Relaxed crystal structures

BaLaSbO5 (I4/mmm), relaxed in r2SCAN:
{"group": "I4/mmm", "cell": {"a": 5.851, "c": 15.73}, "sites": [["Ba", "4d", 0, 0.5, 0.25], ["La", "4c", 0, 0.5, 0], ["Sb", "4e", 0, 0, 0.1213], ["O", "4e", 0, 0, 0.2416], ["O", "16m", 0.2304, 0.2304, 0.095]]}

BaLaSbO5 (P212121), relaxed in r2SCAN:
{"group": "P2_12_12_1", "cell": {"a": 7.498, "b": 5.637, "c": 11.473}, "sites": [["Ba", "4a", 0.0161, 0.7668, 0.4721], ["La", "4a", 0.3595, 0.7447, 0.1749], ["Sb", "4a", 0.1745, 0.2487, 0.3081], ["O", "4a", 0.9542, 0.0473, 0.263], ["O", "4a", 0.3276, -0.0217, 0.3523], ["O", "4a", 0.3712, 0.4748, 0.3374], ["O", "4a", 0.0727, 0.2864, 0.4622], ["O", "4a", 0.2707, 0.1989, 0.1493]]}

BaLaSbO5 (P-1), relaxed in r2SCAN:
{"group": "P-1", "cell": {"a": 8.442, "b": 5.926, "c": 6.416, "alpha": 62.72, "beta": 90.15, "gamma": 69.02}, "sites": [["Ba", "2i", 0.148, 0.2194, 0.3888], ["La", "2i", 0.3782, 0.4088, 0.8401], ["Sb", "2i", 0.1992, 0.8296, 0.1125], ["O", "2i", 0.0139, 0.226, 0.9726], ["O", "2i", 0.3692, 0.969, 0.1586], ["O", "2i", 0.3783, 0.4487, 0.221], ["O", "2i", 0.1668, 0.6992, 0.4512], ["O", "2i", 0.2644, 0.8746, 0.8082]]}

BaLaSbO5 (P21/c), no spin, relaxed in r2SCAN:
{"group": "P2_1/n", "cell": {"a": 8.791, "b": 11.338, "c": 6.386, "beta": 112.78}, "sites": [["La", "4e", 0.3046, 0.2446, 0.5218], ["Ba", "4e", 0.3258, 0.9059, 0.5759], ["Sb", "4e", 0.164, 0.073, 0.0177], ["O", "4e", 0.0729, 0.949, 0.1909], ["O", "4e", 0.3579, 0.0851, 0.3075], ["O", "4e", 0.2286, 0.175, 0.8143], ["O", "4e", 0.0912, 0.2207, 0.1417], ["O", "4e", 0.2554, 0.9345, -0.0751]]}

BaLaSbO5 (P21/c), relaxed in r2SCAN:
{"group": "P2_1/n", "cell": {"a": 11.264, "b": 6.765, "c": 6.837, "beta": 78.1}, "sites": [["Ba", "4e", 0.8786, 0.296, 0.6276], ["La", "4e", 0.2367, 0.1536, 0.649], ["Sb", "4e", 0.0725, 0.1438, 0.1195], ["O", "4e", 0.9777, 0.8811, 0.1546], ["O", "4e", 0.1293, 0.1238, 0.3714], ["O", "4e", 0.1789, 0.3638, 1.0042], ["O", "4e", 0.9319, 0.2976, 0.2423], ["O", "4e", 0.2153, 0.972, 0.9872]]}

BaLaSbO5 (Pna21), relaxed in r2SCAN:
{"group": "Pna2_1", "cell": {"a": 7.478, "b": 11.452, "c": 5.665}, "sites": [["Ba", "4a", 0.0228, 0.2208, 0.76], ["La", "4a", 0.3582, 0.9239, 0.7603], ["Sb", "4a", 0.1747, 0.0578, 0.2523], ["O", "4a", 0.9573, 0.013, 0.0438], ["O", "4a", 0.3328, 0.1045, 0.9878], ["O", "4a", 0.3682, 0.0847, 0.4827], ["O", "4a", 0.069, 0.2114, 0.2805], ["O", "4a", 0.2679, 0.8984, 0.1943]]}

BaLaSbO5 (P42/n), no spin, relaxed in r2SCAN:
{"group": "P4_2/n", "origin": 2, "cell": {"a": 12.892, "c": 6.079}, "sites": [["Ba", "8g", 0.1544, 0.1378, 0.5236], ["La", "8g", 0.1475, 0.8451, 0.5959], ["Sb", "8g", 0.1242, -0.003, 0.0385], ["O", "8g", 0.9795, 0.0123, 0.2078], ["O", "8g", 0.1871, -0.0309, 0.3169], ["O", "8g", 0.2424, 0.9903, 0.8355], ["O", "8g", 0.1499, 0.1463, 0.0533], ["O", "8g", 0.1638, 0.8275, 0.0069]]}

BaLaSbO5 (P21/c), no spin, relaxed in r2SCAN:
{"group": "P2_1/c", "cell": {"a": 10.083, "b": 6.011, "c": 7.923, "beta": 101.63}, "sites": [["Ba", "4e", 0.3178, 0.7504, 0.4549], ["La", "4e", 0.0696, 0.2799, 0.3911], ["Sb", "4e", 0.3611, 0.249, 0.2137], ["O", "4e", 0.51, 0.0128, 0.2746], ["O", "4e", 0.2272, 1.0166, 0.1977], ["O", "4e", 0.2104, 0.4576, 0.1542], ["O", "4e", 0.3675, 0.2938, 0.465], ["O", "4e", 0.0492, 0.673, 0.3831]]}

BaLaSbO5 (P-1), relaxed in r2SCAN:
{"group": "P-1", "cell": {"a": 6.025, "b": 6.655, "c": 6.775, "alpha": 96.83, "beta": 111.37, "gamma": 96.26}, "sites": [["Ba", "2i", 0.2221, 0.7109, 0.4702], ["La", "2i", 0.4647, 0.2482, 0.8888], ["Sb", "2i", 0.1416, 0.1867, 0.1941], ["O", "2i", 0.0396, 0.1097, 0.864], ["O", "2i", 0.2433, 0.2134, 0.5066], ["O", "2i", 0.3548, 0.437, 0.1911], ["O", "2i", 0.4263, 0.0525, 0.201], ["O", "2i", 0.1309, 0.6747, 0.8203]]}

BaLaSbO5 (P21/c), relaxed in r2SCAN:
{"group": "P2_1/c", "cell": {"a": 6.528, "b": 5.92, "c": 12.824, "beta": 99.12}, "sites": [["Ba", "4e", 0.7047, 0.0201, 0.2419], ["La", "4e", 0.7421, 0.5048, 0.0594], ["Sb", "4e", 0.1912, 0.0498, 0.093], ["O", "4e", 0.107, 0.084, 0.9299], ["O", "4e", 0.2254, 0.0351, 0.2487], ["O", "4e", 0.4391, 0.2518, 0.0938], ["O", "4e", 0.0523, 0.3486, 0.0932], ["O", "4e", 0.3412, 0.7672, 0.0886]]}

BaLaSbO5 (C2/m), no spin, relaxed in r2SCAN:
{"group": "C2/m", "cell": {"a": 11.552, "b": 5.882, "c": 7.826, "beta": 109}, "sites": [["Ba", "4i", 0.3467, 0, 0.1704], ["La", "4i", 0.3095, 0, 0.6607], ["Sb", "2a", 0, 0, 0], ["Sb", "2c", 0, 0, 0.5], ["O", "4i", 0.0584, 0, 0.7756], ["O", "8j", 0.1266, 0.2355, 0.5224], ["O", "8j", 0.1277, 0.2345, 0.101]]}

BaLaSbO5 (Pnma), relaxed in r2SCAN:
{"group": "Pnma", "cell": {"a": 7.746, "b": 5.907, "c": 10.744}, "sites": [["Ba", "4c", 0.1321, 0.25, 0.1154], ["La", "4c", 0.6396, 0.25, 0.0439], ["Sb", "4c", 0.1048, 0.25, 0.7654], ["O", "4c", 0.8495, 0.25, 0.8163], ["O", "8d", 0.559, 0.4881, 0.863], ["O", "8d", 0.1522, 0.4833, 0.8908]]}

BaLaTaO5 (P212121), no spin, relaxed in r2SCAN:
{"group": "P2_12_12_1", "cell": {"a": 7.585, "b": 5.618, "c": 11.452}, "sites": [["Ba", "4a", 0.0055, 0.7728, 0.4767], ["La", "4a", 0.3422, 0.7533, 0.1745], ["Ta", "4a", 0.1771, 0.2481, 0.3108], ["O", "4a", 0.9498, 0.0467, 0.2679], ["O", "4a", 0.3075, -0.0292, 0.3569], ["O", "4a", 0.3769, 0.461, 0.3284], ["O", "4a", 0.0833, 0.3027, 0.4654], ["O", "4a", 0.2614, 0.1661, 0.1475]]}

BaLaTaO5 (Pnma), no spin, relaxed in r2SCAN:
{"group": "Pnma", "cell": {"a": 7.837, "b": 5.888, "c": 10.764}, "sites": [["Ba", "4c", 0.1331, 0.25, 0.1105], ["La", "4c", 0.6329, 0.25, 0.0452], ["Ta", "4c", 0.0982, 0.25, 0.7684], ["O", "4c", 0.8573, 0.25, 0.8028], ["O", "8d", 0.5716, 0.4871, 0.868], ["O", "8d", 0.1516, 0.4841, 0.8902]]}

BaLaSbO5 (P21), relaxed in r2SCAN:
{"group": "P2_1", "cell": {"a": 5.848, "b": 10.36, "c": 12.081, "beta": 90.18}, "sites": [["Ba", "2a", 0.246, 0, 0.3331], ["Ba", "2a", 0.2499, 0.0046, 0.6963], ["Ba", "2a", 0.252, 0.3373, 0.4996], ["La", "2a", 0.2362, 0.2807, 0.154], ["La", "2a", 0.2486, 0.6382, 0.0953], ["La", "2a", 0.2614, 0.3843, 0.8447], ["Sb", "2a", 0.2404, 0.0051, 0.0088], ["Sb", "2a", 0.2475, 0.6729, 0.3717], ["Sb", "2a", 0.2516, 0.6735, 0.6113], ["O", "2a", 0.0055, 0.2517, 0.3162], ["O", "2a", 0.0115, 0.2422, 0.709], ["O", "2a", 0.0285, 0.5993, 0.9256], ["O", "2a", 0.0322, 0.5965, 0.4878], ["O", "2a", 0.0417, 0.9597, 0.8823], ["O", "2a", 0.1283, 0.8507, 0.086], ["O", "2a", 0.2404, 0.5049, 0.6778], ["O", "2a", 0.2436, 0.818, 0.4924], ["O", "2a", 0.2778, 0.5176, 0.2834], ["O", "2a", 0.3334, 0.1729, 0.9352], ["O", "2a", 0.4219, 0.0573, 0.1395], ["O", "2a", 0.4677, 0.4272, 0.0483], ["O", "2a", 0.4769, 0.6047, 0.4903], ["O", "2a", 0.4755, 0.7668, 0.2871], ["O", "2a", 0.4977, 0.7579, 0.688]]}
